Relaxed surfaces of Sc2Os3Ga (P63/mmc)

Miller indices refer to the conventional cell with roughly a = 5.3 Å, c = 8.2 Å. A slab's termination, or an adsorbate's site, needn't be the most stable one. Unless it was free, the lattice is the bulk crystal's, which may come from another functional.

A (0001) slab (8 Ga, 24 Os and 16 Sc atoms), relaxed in RPBE:
48
Lattice="5.3018 0 0 0 9.183 0 0 0 31.7113" pbc="T T F"
Ga 0 9.167 7.453
Sc 0 3.026 8.194
Sc 2.651 7.759 8.166
Os 1.315 5.346 9.537
Os 3.987 5.346 9.537
Os 0 7.516 9.53
Os 1.374 0.841 9.559
Os 3.928 0.841 9.559
Os 2.651 3.065 9.562
Sc 0 3.072 11.141
Sc 2.651 7.665 11.119
Ga 0 9.145 11.611
Ga 2.651 4.616 11.675
Sc 2.651 1.532 12.191
Sc 0 6.12 12.201
Os 0 1.588 13.749
Os 1.385 8.408 13.742
Os 3.917 8.408 13.742
Os 1.299 3.78 13.765
Os 4.003 3.78 13.765
Os 2.651 6.185 13.759
Sc 2.651 1.52 15.277
Sc 0 6.127 15.259
Ga 0 9.163 15.843
Ga 2.651 4.612 15.869
Sc 0 3.071 16.434
Sc 2.651 7.647 16.453
Os 1.352 0.811 17.946
Os 3.95 0.811 17.946
Os 2.651 3.004 17.962
Os 1.266 5.366 17.97
Os 4.036 5.366 17.97
Os 0 7.589 17.952
Sc 0 3.059 19.52
Sc 2.651 7.655 19.51
Ga 0 9.159 20.036
Ga 2.651 4.63 20.101
Sc 2.651 1.52 20.57
Sc 0 6.109 20.592
Os 0 1.526 22.149
Os 1.277 3.751 22.153
Os 4.025 3.751 22.153
Os 2.651 6.259 22.181
Os 1.336 8.429 22.174
Os 3.966 8.429 22.174
Sc 2.651 1.565 23.517
Sc 0 6.016 23.545
Ga 2.651 4.608 24.258

A (0001) slab with N added as an adsorbate (16 Ga, 1 N, 48 Os and 32 Sc atoms), relaxed in RPBE with the first 50 atoms held:
97
Lattice="5.3018 9.183 0 -5.3018 9.183 0 0 0 31.7113" pbc="T T F"
Ga 0 9.167 6.203
Ga 0 18.35 6.203
Sc 0 3.026 6.944
Sc -2.651 7.759 6.916
Sc 2.651 7.759 6.916
Sc 0 12.209 6.944
Os -1.315 5.346 8.287
Os 1.315 5.346 8.287
Os 0 7.516 8.28
Os -3.928 10.024 8.309
Os -1.374 10.024 8.309
Os 1.374 10.024 8.309
Os 3.928 10.024 8.309
Os -2.651 12.248 8.312
Os 2.651 12.248 8.312
Os -1.315 14.529 8.287
Os 1.315 14.529 8.287
Os 0 16.699 8.28
Sc 0 3.072 9.891
Sc -2.651 7.665 9.869
Sc 2.651 7.665 9.869
Sc 0 12.255 9.891
Ga -2.651 4.616 10.425
Ga 2.651 4.616 10.425
Ga 0 9.145 10.361
Ga 0 18.328 10.361
Sc -2.651 10.715 10.941
Sc 2.651 10.715 10.941
Sc 0 6.12 10.951
Sc 0 15.303 10.951
Os 0 1.588 12.499
Os -1.299 3.78 12.515
Os 1.299 3.78 12.515
Os -2.651 6.185 12.509
Os 2.651 6.185 12.509
Os -3.917 8.408 12.492
Os -1.385 8.408 12.492
Os 1.385 8.408 12.492
Os 3.917 8.408 12.492
Os 0 10.771 12.499
Os -1.299 12.963 12.515
Os 1.299 12.963 12.515
Sc 0 6.127 14.009
Sc -2.651 10.703 14.027
Sc 2.651 10.703 14.027
Sc 0 15.31 14.009
Ga -2.651 4.612 14.619
Ga 2.651 4.612 14.619
Ga 0 9.163 14.593
Ga 0 18.346 14.593
Sc 0.005 3.071 15.192
Sc -2.651 7.636 15.209
Sc 2.651 7.635 15.192
Sc -0.005 12.254 15.192
Os -1.276 5.378 16.74
Os 1.276 5.359 16.737
Os -0.002 7.574 16.67
Os -3.921 9.967 16.679
Os -1.381 9.967 16.679
Os 1.376 9.982 16.67
Os 3.926 9.982 16.67
Os -2.651 12.194 16.724
Os 2.651 12.195 16.723
Os -1.276 14.542 16.737
Os 1.276 14.561 16.74
Os 0.002 16.757 16.67
Sc 0 3.05 18.263
Sc 2.651 7.616 18.257
Sc -2.651 7.663 18.321
Sc 0 12.233 18.263
Ga 0.025 9.152 18.736
Ga 5.277 9.152 18.736
Ga 2.651 4.62 18.882
Ga -2.651 4.657 18.867
Sc -2.651 10.673 19.311
Sc 2.651 10.684 19.303
Sc -0.034 6.09 19.379
Sc 0.034 15.273 19.379
Os -0.011 1.525 20.852
Os 1.32 3.641 20.927
Os -1.321 3.708 20.902
Os 1.335 8.346 20.878
Os 3.967 8.346 20.878
Os -4.08 8.385 20.876
Os -1.222 8.385 20.876
Os 0.011 10.708 20.852
Os -1.32 12.824 20.927
Os 1.321 12.891 20.902
Os 2.651 6.204 20.984
Os -2.651 6.176 21.157
N -2.651 8.004 22.203
Sc 2.651 10.575 22.237
Sc 0.062 5.795 22.331
Sc -2.651 10.359 22.284
Sc -0.062 14.978 22.331
Ga 2.651 13.575 23.096
Ga -2.651 13.658 23.058

A (0001) slab with N added as an adsorbate (16 Ga, 1 N, 48 Os and 32 Sc atoms), relaxed in RPBE with the first 50 atoms held:
97
Lattice="5.3018 9.183 0 -5.3018 9.183 0 0 0 31.7113" pbc="T T F"
Ga 0 9.167 6.203
Ga 0 18.35 6.203
Sc 0 3.026 6.944
Sc -2.651 7.759 6.916
Sc 2.651 7.759 6.916
Sc 0 12.209 6.944
Os -1.315 5.346 8.287
Os 1.315 5.346 8.287
Os 0 7.516 8.28
Os -3.928 10.024 8.309
Os -1.374 10.024 8.309
Os 1.374 10.024 8.309
Os 3.928 10.024 8.309
Os -2.651 12.248 8.312
Os 2.651 12.248 8.312
Os -1.315 14.529 8.287
Os 1.315 14.529 8.287
Os 0 16.699 8.28
Sc 0 3.072 9.891
Sc -2.651 7.665 9.869
Sc 2.651 7.665 9.869
Sc 0 12.255 9.891
Ga -2.651 4.616 10.425
Ga 2.651 4.616 10.425
Ga 0 9.145 10.361
Ga 0 18.328 10.361
Sc -2.651 10.715 10.941
Sc 2.651 10.715 10.941
Sc 0 6.12 10.951
Sc 0 15.303 10.951
Os 0 1.588 12.499
Os -1.299 3.78 12.515
Os 1.299 3.78 12.515
Os -2.651 6.185 12.509
Os 2.651 6.185 12.509
Os -3.917 8.408 12.492
Os -1.385 8.408 12.492
Os 1.385 8.408 12.492
Os 3.917 8.408 12.492
Os 0 10.771 12.499
Os -1.299 12.963 12.515
Os 1.299 12.963 12.515
Sc 0 6.127 14.009
Sc -2.651 10.703 14.027
Sc 2.651 10.703 14.027
Sc 0 15.31 14.009
Ga -2.651 4.612 14.619
Ga 2.651 4.612 14.619
Ga 0 9.163 14.593
Ga 0 18.346 14.593
Sc 0 3.069 15.18
Sc -2.656 7.651 15.196
Sc 2.656 7.651 15.196
Sc 0 12.254 15.189
Os -1.269 5.374 16.714
Os 1.269 5.374 16.714
Os 0 7.592 16.692
Os -3.958 9.99 16.703
Os -1.358 9.99 16.694
Os 1.358 9.99 16.694
Os 3.958 9.99 16.703
Os -2.657 12.174 16.709
Os 2.657 12.174 16.709
Os -1.263 14.564 16.716
Os 1.263 14.564 16.716
Os 0 16.787 16.711
Sc 0 3.066 18.265
Sc -2.652 7.659 18.252
Sc 2.652 7.659 18.252
Sc 0 12.237 18.271
Ga 0 9.166 18.779
Ga -2.634 13.785 18.82
Ga 2.634 13.785 18.82
Ga 0 18.348 18.847
Sc 0 6.124 19.329
Sc -2.681 10.692 19.333
Sc 2.681 10.692 19.333
Sc 0 15.326 19.353
Os 0 1.604 20.909
Os -1.272 3.819 20.904
Os 1.272 3.819 20.904
Os -2.62 6.21 20.922
Os 2.62 6.21 20.922
Os -3.906 8.393 20.935
Os -1.327 8.422 20.917
Os 1.327 8.422 20.917
Os 3.906 8.393 20.935
Os 0 10.708 20.893
Os -1.274 12.949 20.91
Os 1.274 12.949 20.91
N 0 0.009 22.15
Sc 0 6.092 22.309
Sc -2.621 10.788 22.273
Sc 2.621 10.788 22.273
Sc 0 15.203 22.306
Ga -2.63 13.77 23.035
Ga 2.63 13.77 23.035

A (0001) slab with O added as an adsorbate (16 Ga, 1 O, 48 Os and 32 Sc atoms), relaxed in RPBE with the first 50 atoms held:
97
Lattice="5.3018 9.183 0 -5.3018 9.183 0 0 0 31.7113" pbc="T T F"
Ga 0 9.167 6.203
Ga 0 18.35 6.203
Sc 0 3.026 6.944
Sc -2.651 7.759 6.916
Sc 2.651 7.759 6.916
Sc 0 12.209 6.944
Os -1.315 5.346 8.287
Os 1.315 5.346 8.287
Os 0 7.516 8.28
Os -3.928 10.024 8.309
Os -1.374 10.024 8.309
Os 1.374 10.024 8.309
Os 3.928 10.024 8.309
Os -2.651 12.248 8.312
Os 2.651 12.248 8.312
Os -1.315 14.529 8.287
Os 1.315 14.529 8.287
Os 0 16.699 8.28
Sc 0 3.072 9.891
Sc -2.651 7.665 9.869
Sc 2.651 7.665 9.869
Sc 0 12.255 9.891
Ga -2.651 4.616 10.425
Ga 2.651 4.616 10.425
Ga 0 9.145 10.361
Ga 0 18.328 10.361
Sc -2.651 10.715 10.941
Sc 2.651 10.715 10.941
Sc 0 6.12 10.951
Sc 0 15.303 10.951
Os 0 1.588 12.499
Os -1.299 3.78 12.515
Os 1.299 3.78 12.515
Os -2.651 6.185 12.509
Os 2.651 6.185 12.509
Os -3.917 8.408 12.492
Os -1.385 8.408 12.492
Os 1.385 8.408 12.492
Os 3.917 8.408 12.492
Os 0 10.771 12.499
Os -1.299 12.963 12.515
Os 1.299 12.963 12.515
Sc 0 6.127 14.009
Sc -2.651 10.703 14.027
Sc 2.651 10.703 14.027
Sc 0 15.31 14.009
Ga -2.651 4.612 14.619
Ga 2.651 4.612 14.619
Ga 0 9.163 14.593
Ga 0 18.346 14.593
Sc 0 3.08 15.162
Sc -2.659 7.657 15.193
Sc 2.659 7.657 15.193
Sc 0 12.247 15.201
Os -1.277 5.396 16.713
Os 1.277 5.396 16.713
Os 0 7.601 16.703
Os -3.927 10.014 16.666
Os -1.359 9.975 16.715
Os 1.359 9.975 16.715
Os 3.927 10.014 16.666
Os -2.648 12.177 16.72
Os 2.648 12.177 16.72
Os -1.278 14.554 16.711
Os 1.278 14.554 16.711
Os 0 16.741 16.662
Sc 0 3.088 18.194
Sc -2.645 7.677 18.264
Sc 2.645 7.677 18.264
Sc 0 12.208 18.289
Ga 0 18.293 18.687
Ga -2.668 4.639 18.824
Ga 2.668 4.639 18.824
Ga 0 9.173 18.818
Sc 0 6.146 19.349
Sc 0 15.257 19.315
Sc -2.623 10.698 19.495
Sc 2.623 10.698 19.495
Os 0 1.625 20.63
Os -1.311 3.8 20.873
Os 1.311 3.8 20.873
Os -2.639 6.25 20.928
Os 2.639 6.25 20.928
Os -4.002 8.379 20.85
Os -1.357 8.433 20.928
Os 1.357 8.433 20.928
Os 4.002 8.379 20.85
Os 0 10.722 20.92
Os -1.307 12.907 20.919
Os 1.307 12.907 20.919
Sc 0 5.963 22.295
Sc 0 15.135 22.262
Sc -3.712 10.607 22.736
Sc 3.712 10.607 22.736
Ga -2.657 4.61 23.014
Ga 2.657 4.61 23.014
O 0 1.314 23.807

A (0001) slab with O added as an adsorbate (16 Ga, 1 O, 48 Os and 32 Sc atoms), relaxed in RPBE with the first 50 atoms held:
97
Lattice="5.3018 9.183 0 -5.3018 9.183 0 0 0 31.7113" pbc="T T F"
Ga 0 9.167 6.203
Ga 0 18.35 6.203
Sc 0 3.026 6.944
Sc -2.651 7.759 6.916
Sc 2.651 7.759 6.916
Sc 0 12.209 6.944
Os -1.315 5.346 8.287
Os 1.315 5.346 8.287
Os 0 7.516 8.28
Os -3.928 10.024 8.309
Os -1.374 10.024 8.309
Os 1.374 10.024 8.309
Os 3.928 10.024 8.309
Os -2.651 12.248 8.312
Os 2.651 12.248 8.312
Os -1.315 14.529 8.287
Os 1.315 14.529 8.287
Os 0 16.699 8.28
Sc 0 3.072 9.891
Sc -2.651 7.665 9.869
Sc 2.651 7.665 9.869
Sc 0 12.255 9.891
Ga -2.651 4.616 10.425
Ga 2.651 4.616 10.425
Ga 0 9.145 10.361
Ga 0 18.328 10.361
Sc -2.651 10.715 10.941
Sc 2.651 10.715 10.941
Sc 0 6.12 10.951
Sc 0 15.303 10.951
Os 0 1.588 12.499
Os -1.299 3.78 12.515
Os 1.299 3.78 12.515
Os -2.651 6.185 12.509
Os 2.651 6.185 12.509
Os -3.917 8.408 12.492
Os -1.385 8.408 12.492
Os 1.385 8.408 12.492
Os 3.917 8.408 12.492
Os 0 10.771 12.499
Os -1.299 12.963 12.515
Os 1.299 12.963 12.515
Sc 0 6.127 14.009
Sc -2.651 10.703 14.027
Sc 2.651 10.703 14.027
Sc 0 15.31 14.009
Ga -2.651 4.612 14.619
Ga 2.651 4.612 14.619
Ga 0 9.163 14.593
Ga 0 18.346 14.593
Sc -0.003 3.066 15.183
Sc -2.651 7.645 15.192
Sc 2.651 7.638 15.197
Sc 0.002 12.249 15.183
Os -1.267 5.368 16.712
Os 1.27 5.351 16.734
Os -0.006 7.58 16.689
Os -3.933 9.984 16.698
Os -1.369 9.984 16.698
Os 1.353 9.982 16.69
Os 3.949 9.981 16.69
Os -2.651 12.197 16.719
Os 2.651 12.171 16.702
Os -1.27 14.534 16.734
Os 1.267 14.551 16.712
Os 0.005 16.763 16.688
Sc 0.028 3.047 18.261
Sc -2.652 7.637 18.255
Sc 2.65 7.659 18.252
Sc -0.028 12.231 18.261
Ga -2.651 4.598 18.828
Ga -0.001 9.14 18.772
Ga 0.002 18.323 18.772
Ga 2.65 4.696 18.887
Sc 0.003 6.104 19.338
Sc 2.651 10.694 19.3
Sc -0.005 15.287 19.338
Sc -2.651 10.662 19.393
Os 1.26 3.683 20.833
Os -1.262 12.867 20.832
Os 0.011 1.459 20.894
Os -1.283 3.694 20.88
Os -2.651 6.186 20.912
Os 1.326 8.347 20.903
Os 3.975 8.348 20.903
Os -3.946 8.391 20.912
Os -1.356 8.392 20.912
Os -0.011 10.642 20.894
Os 1.282 12.877 20.88
Os 2.652 6.227 21.124
Sc 2.65 10.666 22.237
Sc -0.096 5.967 22.273
Sc 0.095 15.15 22.274
Sc -2.65 10.775 22.512
Ga -2.652 13.619 22.972
Ga 2.648 13.711 22.99
O -2.647 12.031 23.959

A (0001) slab (16 Ga, 48 Os and 32 Sc atoms), relaxed in RPBE with the first 50 atoms held:
96
Lattice="5.3018 9.183 0 -5.3018 9.183 0 0 0 31.7113" pbc="T T F"
Ga 0 9.167 6.203
Ga 0 18.35 6.203
Sc 0 3.026 6.944
Sc -2.651 7.759 6.916
Sc 2.651 7.759 6.916
Sc 0 12.209 6.944
Os -1.315 5.346 8.287
Os 1.315 5.346 8.287
Os 0 7.516 8.28
Os -3.928 10.024 8.309
Os -1.374 10.024 8.309
Os 1.374 10.024 8.309
Os 3.928 10.024 8.309
Os -2.651 12.248 8.312
Os 2.651 12.248 8.312
Os -1.315 14.529 8.287
Os 1.315 14.529 8.287
Os 0 16.699 8.28
Sc 0 3.072 9.891
Sc -2.651 7.665 9.869
Sc 2.651 7.665 9.869
Sc 0 12.255 9.891
Ga -2.651 4.616 10.425
Ga 2.651 4.616 10.425
Ga 0 9.145 10.361
Ga 0 18.328 10.361
Sc -2.651 10.715 10.941
Sc 2.651 10.715 10.941
Sc 0 6.12 10.951
Sc 0 15.303 10.951
Os 0 1.588 12.499
Os -1.299 3.78 12.515
Os 1.299 3.78 12.515
Os -2.651 6.185 12.509
Os 2.651 6.185 12.509
Os -3.917 8.408 12.492
Os -1.385 8.408 12.492
Os 1.385 8.408 12.492
Os 3.917 8.408 12.492
Os 0 10.771 12.499
Os -1.299 12.963 12.515
Os 1.299 12.963 12.515
Sc 0 6.127 14.009
Sc -2.651 10.703 14.027
Sc 2.651 10.703 14.027
Sc 0 15.31 14.009
Ga -2.651 4.612 14.619
Ga 2.651 4.612 14.619
Ga 0 9.163 14.593
Ga 0 18.346 14.593
Sc 0 3.074 15.182
Sc -2.651 7.651 15.202
Sc 2.651 7.651 15.202
Sc 0 12.259 15.184
Os -1.267 5.367 16.718
Os 1.267 5.367 16.718
Os 0 7.587 16.701
Os -3.953 10 16.695
Os -1.347 10.001 16.695
Os 1.347 10.001 16.695
Os 3.953 10 16.695
Os -2.652 12.187 16.712
Os 2.652 12.187 16.712
Os -1.267 14.553 16.718
Os 1.267 14.553 16.718
Os 0 16.771 16.701
Sc 0 3.065 18.272
Sc -2.65 7.66 18.26
Sc 2.65 7.66 18.26
Sc 0 12.249 18.272
Ga -2.651 4.635 18.85
Ga 2.651 4.635 18.85
Ga 0 9.158 18.784
Ga 0 18.343 18.782
Sc 0 6.113 19.343
Sc -2.65 10.706 19.32
Sc 2.65 10.706 19.32
Sc 0 15.296 19.341
Os 0 1.537 20.892
Os -1.279 3.757 20.904
Os 1.279 3.757 20.904
Os -2.652 6.27 20.929
Os 2.652 6.27 20.929
Os -3.97 8.435 20.924
Os -1.333 8.434 20.925
Os 1.333 8.434 20.925
Os 3.97 8.435 20.924
Os 0 10.718 20.895
Os -1.279 12.94 20.903
Os 1.279 12.94 20.903
Sc 0 6.018 22.298
Sc -2.65 10.744 22.266
Sc 2.65 10.744 22.266
Sc 0 15.203 22.296
Ga -2.651 4.612 23.006
Ga 2.651 4.612 23.006
